Relaxed surfaces of ZrPd6Zn (P4/mmm)

Miller indices refer to the conventional cell with roughly a = 5.6 Å, c = 4.0 Å. A slab's termination, or an adsorbate's site, needn't be the most stable one. Unless it was free, the lattice is the bulk crystal's, which may come from another functional.

A (101) slab (18 Pd, 3 Zn and 3 Zr atoms), relaxed in RPBE with the first 14 atoms held:
24
Lattice="5.7213 0 0 0 6.9498 0 0 0 23.9238" pbc="T T F"
Pd 1.413 6.941 6.317
Pd 4.309 6.941 6.317
Pd 2.861 2.187 7.082
Zr 0 2.174 7.216
Pd 1.419 4.496 7.8
Pd 4.303 4.496 7.8
Zn 2.861 6.786 8.634
Pd 0 6.78 8.686
Pd 1.445 2.17 9.498
Pd 4.276 2.17 9.498
Zr 0 4.48 10.302
Pd 2.861 4.48 10.302
Pd 1.445 6.789 11.105
Pd 4.276 6.789 11.105
Pd 0 2.133 11.919
Zn 2.861 2.121 11.998
Pd 1.441 4.455 12.721
Pd 4.28 4.455 12.721
Zr 0 6.744 13.481
Pd 2.861 6.743 13.638
Pd 1.438 2.12 14.321
Pd 4.284 2.12 14.321
Zn 2.861 4.426 14.985
Pd 0 4.538 15.09

A (101) slab (18 Pd, 3 Zn and 3 Zr atoms), relaxed in RPBE with the first 14 atoms held:
24
Lattice="5.7213 0 0 0 6.9498 0 0 0 23.9238" pbc="T T F"
Pd 0 4.524 6.337
Zn 2.861 4.423 6.441
Pd 1.445 2.114 7.116
Pd 4.276 2.114 7.116
Pd 2.861 6.739 7.794
Zr 0 6.737 7.938
Pd 1.441 4.45 8.706
Pd 4.28 4.45 8.706
Pd 0 2.125 9.498
Zn 2.861 2.125 9.498
Pd 1.445 6.789 10.318
Pd 4.276 6.789 10.318
Zr 0 4.48 11.122
Pd 2.861 4.48 11.122
Pd 1.436 2.172 11.913
Pd 4.285 2.172 11.913
Pd 0 6.781 12.737
Zn 2.861 6.786 12.788
Pd 1.419 4.496 13.622
Pd 4.302 4.496 13.622
Zr 0 2.174 14.203
Pd 2.861 2.184 14.327
Pd 1.413 6.942 15.104
Pd 4.308 6.942 15.104

A (101) slab with CO added as an adsorbate (1 C, 1 O, 18 Pd, 3 Zn and 3 Zr atoms), relaxed in RPBE with the first 14 atoms held:
26
Lattice="5.7213 0 0 0 6.9498 0 0 0 23.9238" pbc="T T F"
Pd 1.413 6.941 6.317
Pd 4.309 6.941 6.317
Pd 2.861 2.187 7.082
Zr 0 2.174 7.216
Pd 1.419 4.496 7.8
Pd 4.303 4.496 7.8
Zn 2.861 6.786 8.634
Pd 0 6.78 8.686
Pd 1.445 2.17 9.498
Pd 4.276 2.17 9.498
Zr 0 4.48 10.302
Pd 2.861 4.48 10.302
Pd 1.445 6.789 11.105
Pd 4.276 6.789 11.105
Pd 0 2.119 11.935
Zn 2.861 2.111 11.957
Pd 1.449 4.44 12.725
Pd 4.272 4.44 12.725
Zr 0 6.681 13.43
Pd 2.86 6.711 13.768
Pd 1.452 2.086 14.377
Pd 4.269 2.085 14.377
Zn 2.861 4.369 14.992
Pd 0 4.482 15.085
C 2.858 0.996 15.512
O 2.86 0.759 16.674

A (101) slab with CO added as an adsorbate (1 C, 1 O, 18 Pd, 3 Zn and 3 Zr atoms), relaxed in RPBE with the first 14 atoms held:
26
Lattice="5.7213 0 0 0 6.9498 0 0 0 23.9238" pbc="T T F"
Pd 0 4.524 6.337
Zn 2.861 4.423 6.441
Pd 1.445 2.114 7.116
Pd 4.276 2.114 7.116
Pd 2.861 6.739 7.794
Zr 0 6.737 7.938
Pd 1.441 4.45 8.706
Pd 4.28 4.45 8.706
Pd 0 2.125 9.498
Zn 2.861 2.125 9.498
Pd 1.445 6.789 10.318
Pd 4.276 6.789 10.318
Zr 0 4.48 11.122
Pd 2.861 4.48 11.122
Pd 1.447 2.163 11.932
Pd 4.275 2.163 11.932
Pd 0 6.8 12.751
Zn 2.861 6.787 12.758
Pd 1.419 4.51 13.62
Pd 4.304 4.51 13.621
Zr 0.001 2.222 14.171
Pd 2.861 2.209 14.435
Pd 1.425 6.933 15.153
Pd 4.296 6.935 15.154
C 2.858 1.07 16.249
O 2.858 1.372 17.396

A (101) slab with CO added as an adsorbate (1 C, 1 O, 18 Pd, 3 Zn and 3 Zr atoms), relaxed in RPBE with the first 14 atoms held:
26
Lattice="5.7213 0 0 0 6.9498 0 0 0 23.9238" pbc="T T F"
Pd 1.413 6.941 6.317
Pd 4.309 6.941 6.317
Pd 2.861 2.187 7.082
Zr 0 2.174 7.216
Pd 1.419 4.496 7.8
Pd 4.303 4.496 7.8
Zn 2.861 6.786 8.634
Pd 0 6.78 8.686
Pd 1.445 2.17 9.498
Pd 4.276 2.17 9.498
Zr 0 4.48 10.302
Pd 2.861 4.48 10.302
Pd 1.445 6.789 11.105
Pd 4.276 6.789 11.105
Pd 0 2.133 11.913
Zn 2.861 2.137 11.976
Pd 1.419 4.459 12.751
Pd 4.303 4.459 12.752
Zr 0 6.754 13.487
Pd 2.861 6.739 13.613
Pd 1.437 2.117 14.294
Pd 4.285 2.117 14.295
Zn 2.861 4.395 14.971
Pd 0 4.528 15.235
C 0.007 5.397 16.947
O 0.013 5.925 17.974
